Relaxed crystal structures

Cu3Ag2 (P4/nmm), relaxed in r2SCAN:
{"group": "P4/nmm", "origin": 2, "cell": {"a": 2.863, "c": 16.833}, "sites": [["Cu", "2c", 0.25, 0.25, 0.0416], ["Cu", "2c", 0.25, 0.25, 0.2079], ["Cu", "2c", 0.25, 0.25, 0.8752], ["Ag", "2c", 0.25, 0.25, 0.4378], ["Ag", "2c", 0.25, 0.25, 0.6868]]}

Ag4Au3 (Immm), relaxed in r2SCAN:
{"group": "Immm", "cell": {"a": 2.884, "b": 4.152, "c": 20.298}, "sites": [["Ag", "4i", 0, 0, 0.2856], ["Ag", "4i", 0, 0, 0.4285], ["Au", "2a", 0, 0, 0], ["Au", "4i", 0, 0, 0.1434]]}

Ag4Au3 (Immm), relaxed in revTPSS:
{"group": "Immm", "cell": {"a": 2.854, "b": 4.092, "c": 20.067}, "sites": [["Ag", "4i", 0, 0, 0.2856], ["Ag", "4i", 0, 0, 0.4285], ["Au", "2a", 0, 0, 0], ["Au", "4i", 0, 0, 0.1433]]}

Ag3Au5 (Cmmm), relaxed in r2SCAN:
{"group": "Cmmm", "cell": {"a": 8.173, "b": 8.263, "c": 4.121}, "sites": [["Ag", "2a", 0, 0, 0], ["Ag", "4h", 0.2491, 0, 0.5], ["Au", "2b", 0.5, 0, 0], ["Au", "4e", 0.25, 0.25, 0], ["Au", "4j", 0, 0.2492, 0.5]]}

Cs3Ag7 (Cmmm), relaxed in r2SCAN:
{"group": "Cmmm", "cell": {"a": 6.035, "b": 13.374, "c": 7.509}, "sites": [["Cs", "2a", 0, 0, 0], ["Cs", "4j", 0, 0.1586, 0.5], ["Ag", "2c", 0.5, 0, 0.5], ["Ag", "4e", 0.25, 0.25, 0], ["Ag", "8n", 0, 0.3927, 0.1893]]}

Li13Ag3 (Amm2), relaxed in r2SCAN:
{"group": "Amm2", "cell": {"a": 8.229, "b": 8.266, "c": 8.381}, "sites": [["Li", "2a", 0, 0, 0], ["Li", "2a", 0, 0, 0.4727], ["Li", "2b", 0.5, 0, 0.006], ["Li", "4c", 0.2648, 0, 0.7328], ["Li", "4d", 0, 0.2382, 0.2366], ["Li", "4e", 0.5, 0.2322, 0.2423], ["Li", "8f", 0.2596, 0.242, 0.4885], ["Ag", "2b", 0.5, 0, 0.4903], ["Ag", "4c", 0.25, 0, 0.238]]}

Li13Ag3 (Pm-3m), relaxed in r2SCAN:
{"group": "Pm-3m", "cell": {"a": 6.545}, "sites": [["Li", "1a", 0, 0, 0], ["Li", "1b", 0.5, 0.5, 0.5], ["Li", "3d", 0.5, 0, 0], ["Li", "8g", 0.2588, 0.2588, 0.2588], ["Ag", "3c", 0, 0.5, 0.5]]}

Cu3Ag2 (I4/mmm), relaxed in r2SCAN:
{"group": "I4/mmm", "cell": {"a": 2.808, "c": 17.506}, "sites": [["Cu", "2a", 0, 0, 0], ["Cu", "4e", 0, 0, 0.4163], ["Ag", "4e", 0, 0, 0.1884]]}
